Relaxed structures: I4/mmm SnF4(001) on I4/mmm Ca4Bi2O(001)

5 cells of SnF4(001) on 4 of Ca4Bi2O(001), with [2-10] along [010]; the film is strained by +3.9% and +3.9% in the plane and −0.6% along its normal. The learned potential PET-MAD placed the film on the substrate, for up to three pairs of terminations. DFT then relaxed up to 6 Å on each side of the interface, with the rest of the substrate held and the rest of the film rigid, and the same atoms of each slab alone.

The interface (24 Bi, 48 Ca, 100 F, 12 O and 25 Sn atoms), relaxed in r2SCAN+rVV10:
209
Lattice="9.4436 0 0 0 9.4436 0 0 0 57.6" pbc="T T F"
Ca 4.719 0 7.247
Ca 9.441 0 7.247
Ca 4.719 4.722 7.247
Ca 9.441 4.722 7.247
Bi 2.355 2.361 7.39
Bi 7.077 2.361 7.39
Bi 2.355 7.083 7.39
Bi 7.077 7.083 7.39
O 4.721 4.72 9.708
O 9.442 4.72 9.708
O 4.721 9.442 9.708
O 9.442 9.442 9.708
Ca 2.358 -0.001 9.772
Ca 7.08 -0.001 9.772
Ca 0 2.36 9.773
Ca 4.721 2.36 9.773
Ca 2.358 4.721 9.772
Ca 7.08 4.721 9.772
Ca 0 7.082 9.773
Ca 4.721 7.082 9.773
Bi 2.361 2.361 12.091
Bi 7.083 2.361 12.091
Bi 2.361 7.083 12.091
Bi 7.083 7.083 12.091
Ca 0 0 12.462
Ca 4.722 0 12.462
Ca 0 4.722 12.462
Ca 4.722 4.722 12.462
Ca 2.361 2.361 15.32
Ca 7.083 2.361 15.32
Ca 2.361 7.083 15.32
Ca 7.083 7.083 15.32
Bi 0 0 15.692
Bi 4.722 0 15.692
Bi 0 4.722 15.692
Bi 4.722 4.722 15.692
Ca 2.361 0 18.008
Ca 7.083 0 18.008
Ca 0 2.361 18.008
O 2.361 2.361 18.008
Ca 4.722 2.361 18.008
O 7.083 2.361 18.008
Ca 2.361 4.722 18.008
Ca 7.083 4.722 18.008
Ca 0 7.083 18.008
O 2.361 7.083 18.008
Ca 4.722 7.083 18.008
O 7.083 7.083 18.008
Bi 0 0 20.324
Bi 4.722 0 20.324
Bi 0 4.722 20.324
Bi 4.722 4.722 20.324
Ca 2.361 2.361 20.695
Ca 7.083 2.361 20.695
Ca 2.361 7.083 20.695
Ca 7.083 7.083 20.695
Ca 0 0 23.553
Ca 4.722 0 23.553
Ca 0 4.722 23.553
Ca 4.722 4.722 23.553
Bi 2.361 2.361 23.925
Bi 7.083 2.361 23.925
Bi 2.361 7.083 23.925
Bi 7.083 7.083 23.925
O 0.009 0.008 25.889
O 4.711 0.009 25.87
O 4.72 4.712 25.885
O 9.431 4.714 25.933
Ca 7.067 0.036 26.221
Ca 9.432 2.353 26.249
Ca 7.063 4.705 26.247
Ca 4.702 7.085 26.247
Ca 9.436 7.09 26.203
Ca 2.368 9.438 26.217
Ca 4.728 2.354 26.29
Ca 2.37 4.707 26.257
Bi 7.089 7.232 28.401
Bi 2.344 2.329 28.55
Bi 2.302 7.014 28.526
Bi 7.116 2.271 28.651
Ca 9.287 4.829 29.502
Ca 0.172 9.297 29.629
Ca 4.241 9.133 30.049
Ca 5.711 4.977 30.178
F 7.7 4.968 30.956
F 2.052 0.088 31.149
F 4.708 6.969 31.182
F 1.131 4.471 31.268
F 8.791 8.056 31.319
F 4.298 0.923 32.027
F 5.278 4.733 32.407
F 2.018 2.534 32.899
F 7.702 0.376 33.005
F 2.817 5.45 33.04
F 6.631 7.176 33.017
Sn 2.601 0.573 33.078
F 8.835 3.289 33.076
F 0.045 6.18 33.145
F 3.52 8.153 33.126
Sn 6.782 2.429 33.221
Sn 1.054 4.381 33.227
Sn 4.636 6.453 33.187
Sn 8.489 7.995 33.282
F 0.861 8.972 33.354
F 3.095 0.751 34.906
F 0.251 1.451 35.044
F 4.003 3.385 35.038
F 7.714 5.199 35.036
F 4.876 6.177 35.05
F 2.041 7.114 35.047
F 5.793 8.971 35.035
F 1.178 4.295 35.114
F 6.935 2.319 35.151
F 8.507 7.977 35.175
F 7.726 0.502 36.938
Sn 0.172 1.446 36.939
F 4.894 1.446 36.939
F 2.06 2.39 36.938
Sn 3.949 3.335 36.939
F 8.671 3.335 36.939
F 5.837 4.279 36.938
F 3.005 5.224 36.939
Sn 7.726 5.223 36.939
F 0.171 6.168 36.938
Sn 2.06 7.112 36.939
F 6.782 7.112 36.939
F 3.949 8.056 36.938
F 1.116 9.001 36.939
Sn 5.838 9.001 36.939
F 3.004 0.502 38.829
F 0.171 1.446 38.829
F 6.781 2.391 38.829
F 3.948 3.335 38.829
F 1.115 4.279 38.829
F 7.726 5.224 38.829
F 4.893 6.168 38.829
F 2.059 7.113 38.829
F 8.67 8.057 38.829
F 5.837 9.001 38.829
Sn 3.005 0.502 40.719
F 7.727 0.502 40.718
F 4.893 1.446 40.717
F 2.061 2.391 40.718
Sn 6.782 2.39 40.719
F 8.67 3.335 40.717
Sn 1.116 4.279 40.719
F 5.838 4.279 40.718
F 3.004 5.223 40.717
F 0.172 6.168 40.718
Sn 4.893 6.168 40.719
F 6.782 7.112 40.717
F 3.949 8.057 40.718
Sn 8.671 8.056 40.719
F 1.115 9.001 40.717
F 3.004 0.502 42.608
F 0.171 1.446 42.608
F 6.781 2.391 42.608
F 3.948 3.335 42.608
F 1.115 4.279 42.608
F 7.726 5.224 42.608
F 4.893 6.168 42.608
F 2.059 7.113 42.608
F 8.67 8.057 42.608
F 5.837 9.001 42.608
F 7.726 0.502 44.496
Sn 0.172 1.446 44.498
F 4.894 1.446 44.497
F 2.06 2.39 44.496
Sn 3.949 3.335 44.498
F 8.671 3.335 44.497
F 5.837 4.279 44.496
F 3.005 5.224 44.497
Sn 7.726 5.223 44.498
F 0.171 6.168 44.496
Sn 2.06 7.112 44.498
F 6.782 7.112 44.497
F 3.949 8.056 44.496
F 1.116 9.001 44.497
Sn 5.838 9.001 44.498
F 0.172 1.451 46.38
F 3.949 3.34 46.38
F 7.727 5.229 46.38
F 2.061 7.117 46.38
F 5.838 9.006 46.38
F 3.009 0.505 46.532
F 6.787 2.394 46.532
F 1.12 4.282 46.532
F 4.898 6.171 46.532
F 8.675 8.06 46.532
Sn 3.008 0.493 48.413
F 7.728 0.496 48.428
F 4.898 1.437 48.422
F 2.062 2.384 48.428
Sn 6.786 2.382 48.413
F 8.675 3.326 48.422
Sn 1.12 4.271 48.413
F 5.84 4.273 48.428
F 3.009 5.214 48.422
F 0.173 6.162 48.428
Sn 4.897 6.16 48.413
F 6.786 7.103 48.422
Sn 8.675 8.048 48.413
F 3.951 8.05 48.428
F 1.12 8.992 48.422
F 3 0.496 50.284
F 6.777 2.385 50.284
F 1.111 4.274 50.284
F 4.889 6.163 50.284
F 8.666 8.051 50.284

The strained slab of I4/mmm SnF4(001) alone (100 F and 25 Sn atoms), relaxed in r2SCAN+rVV10:
125
Lattice="9.4436 0 0 0 9.4436 0 0 0 33.6" pbc="T T F"
F 3.015 0.482 7.305
F 6.793 2.37 7.305
F 1.127 4.259 7.305
F 4.904 6.148 7.305
F 8.682 8.037 7.305
Sn 3.016 0.476 9.171
F 7.737 0.477 9.163
F 4.905 1.418 9.161
F 2.071 2.366 9.163
Sn 6.794 2.365 9.171
F 8.683 3.307 9.161
Sn 1.128 4.253 9.171
F 5.849 4.255 9.163
F 3.017 5.196 9.161
F 0.182 6.143 9.163
Sn 4.905 6.142 9.171
F 6.794 7.085 9.161
F 3.96 8.032 9.163
Sn 8.682 8.031 9.171
F 1.128 8.973 9.161
F 3.015 0.48 11.052
F 0.188 1.438 11.112
F 6.793 2.368 11.052
F 3.966 3.327 11.112
F 1.126 4.257 11.052
F 7.743 5.216 11.112
F 4.904 6.146 11.052
F 2.077 7.104 11.112
F 8.681 8.034 11.052
F 5.854 8.993 11.112
F 7.742 0.492 12.989
Sn 0.187 1.437 12.991
F 4.91 1.437 12.99
F 2.076 2.381 12.989
Sn 3.965 3.325 12.991
F 8.687 3.326 12.99
F 5.853 4.27 12.989
F 3.021 5.214 12.99
Sn 7.742 5.214 12.991
F 0.187 6.158 12.989
Sn 2.076 7.103 12.991
F 6.798 7.103 12.99
F 3.964 8.047 12.989
F 1.132 8.992 12.99
Sn 5.853 8.991 12.991
F 3.02 0.493 14.88
F 0.187 1.437 14.88
F 6.797 2.381 14.88
F 3.964 3.326 14.88
F 1.131 4.27 14.88
F 7.742 5.215 14.88
F 4.908 6.159 14.88
F 2.075 7.103 14.88
F 8.686 8.047 14.88
F 5.853 8.992 14.88
Sn 3.02 0.492 16.77
F 7.743 0.492 16.769
F 4.909 1.437 16.768
F 2.076 2.381 16.769
Sn 6.798 2.381 16.77
F 8.686 3.325 16.768
Sn 1.132 4.27 16.77
F 5.854 4.27 16.769
F 3.02 5.214 16.768
F 0.188 6.159 16.769
Sn 4.909 6.158 16.77
F 6.798 7.103 16.768
F 3.965 8.047 16.769
Sn 8.687 8.047 16.77
F 1.131 8.991 16.768
F 3.02 0.493 18.66
F 0.187 1.437 18.66
F 6.797 2.381 18.66
F 3.964 3.326 18.66
F 1.131 4.27 18.66
F 7.742 5.214 18.66
F 4.908 6.159 18.66
F 2.075 7.103 18.66
F 8.686 8.048 18.66
F 5.853 8.992 18.66
F 7.742 0.492 20.548
Sn 0.187 1.437 20.549
F 4.91 1.437 20.549
F 2.076 2.381 20.548
Sn 3.965 3.325 20.549
F 8.687 3.326 20.549
F 5.853 4.27 20.548
F 3.021 5.214 20.549
Sn 7.742 5.214 20.549
F 0.187 6.158 20.548
Sn 2.076 7.103 20.549
F 6.798 7.103 20.549
F 3.964 8.047 20.548
F 1.132 8.992 20.549
Sn 5.853 8.991 20.549
F 0.188 1.442 22.431
F 3.965 3.331 22.431
F 7.742 5.219 22.431
F 2.076 7.108 22.431
F 5.854 8.997 22.431
F 3.025 0.495 22.584
F 6.802 2.384 22.584
F 1.136 4.273 22.584
F 4.914 6.162 22.584
F 8.691 8.05 22.584
Sn 3.024 0.484 24.465
F 7.744 0.486 24.479
F 4.913 1.427 24.473
F 2.078 2.375 24.479
Sn 6.802 2.373 24.465
F 8.691 3.316 24.473
Sn 1.135 4.261 24.465
F 5.855 4.264 24.479
F 3.025 5.205 24.473
F 0.189 6.152 24.479
Sn 4.913 6.15 24.465
F 6.802 7.094 24.473
F 3.967 8.041 24.479
Sn 8.69 8.039 24.465
F 1.136 8.982 24.473
F 3.016 0.487 26.336
F 6.793 2.376 26.336
F 1.127 4.264 26.336
F 4.904 6.153 26.336
F 8.682 8.042 26.336
